Relaxed crystal structures

LaTaON2 (I212121), relaxed in r2SCAN:
{"group": "I2_12_12_1", "cell": {"a": 5.717, "b": 8.071, "c": 5.747}, "sites": [["La", "4c", 0, 0.25, 0.7534], ["Ta", "4a", 0.9824, 0, 0.25], ["N", "4c", 0, 0.25, 0.3266], ["O", "4b", 0.25, 0.0453, 0], ["N", "4b", 0.25, 0.463, 0]]}

LaTaON2 (C2), relaxed in r2SCAN:
{"group": "I2", "cell": {"a": 5.709, "b": 8.111, "c": 5.738, "beta": 90.17}, "sites": [["La", "4c", 0.7509, 0.25, 0.754], ["Ta", "4c", 0.7329, 0.0034, 0.2521], ["N", "4c", 0.7542, 0.2423, 0.3264], ["O", "2a", 0, 0.0333, 0], ["O", "2b", 0.5, 0.4446, 0], ["N", "2a", 0, 0.457, 0], ["N", "2b", 0.5, 0.0325, 0]]}

LaTaON2 (Cc), relaxed in r2SCAN:
{"group": "Cc", "cell": {"a": 9.969, "b": 5.691, "c": 5.707, "beta": 124.77}, "sites": [["La", "4a", 0, 0.2442, 0], ["Ta", "4a", 0.2478, 0.2649, 0.751], ["O", "4a", 0.2593, 0.0558, 0.1016], ["N", "4a", 0.238, 0.4467, 0.4585], ["N", "4a", 0.4991, 0.2755, 0.0352]]}

LaTaON2 (Pm), relaxed in r2SCAN:
{"group": "Pm", "cell": {"a": 5.811, "b": 4.005, "c": 5.808, "beta": 93.35}, "sites": [["La", "1b", 0.505, 0.5, 0.99], ["La", "1b", 0.0021, 0.5, 0.5146], ["Ta", "1a", -0.0111, 0, 1.0123], ["Ta", "1a", 0.4954, 0, 0.5051], ["O", "1b", -0.02, 0.5, 0.0629], ["N", "1b", 0.4401, 0.5, 0.5339], ["O", "1a", 0.158, 0, 0.3415], ["N", "1a", 0.6777, 0, 0.2411], ["N", "1a", 0.7573, 0, 0.7519], ["N", "1a", 0.2537, 0, 0.8378]]}

LaTaON2 (Pmc21), relaxed in r2SCAN:
{"group": "Pmc2_1", "cell": {"a": 4.083, "b": 5.685, "c": 5.746}, "sites": [["La", "2b", 0.5, 0.2478, 0.249], ["Ta", "2a", 0, 0.2594, 0.7644], ["O", "2a", 0, 0.0583, 0.1052], ["N", "2a", 0, 0.4588, 0.4944], ["N", "2b", 0.5, 0.2185, 0.7988]]}

La2TaON3 (I4mm), relaxed in r2SCAN:
{"group": "I4mm", "cell": {"a": 4.035, "c": 12.843}, "sites": [["La", "2a", 0, 0, 0.623], ["La", "2a", 0, 0, 0.3392], ["Ta", "2a", 0, 0, -0.0123], ["N", "2a", 0, 0, 0.1404], ["O", "2a", 0, 0, 0.7979], ["N", "4b", 0, 0.5, 0.9654]]}

La2TaON3 (I4mm), relaxed in PBEsol:
{"group": "I4mm", "cell": {"a": 4.013, "c": 12.713}, "sites": [["La", "2a", 0, 0, 0.623], ["La", "2a", 0, 0, 0.3396], ["Ta", "2a", 0, 0, 0.9874], ["N", "2a", 0, 0, 0.1421], ["O", "2a", 0, 0, 0.7985], ["N", "4b", 0, 0.5, 0.9652]]}
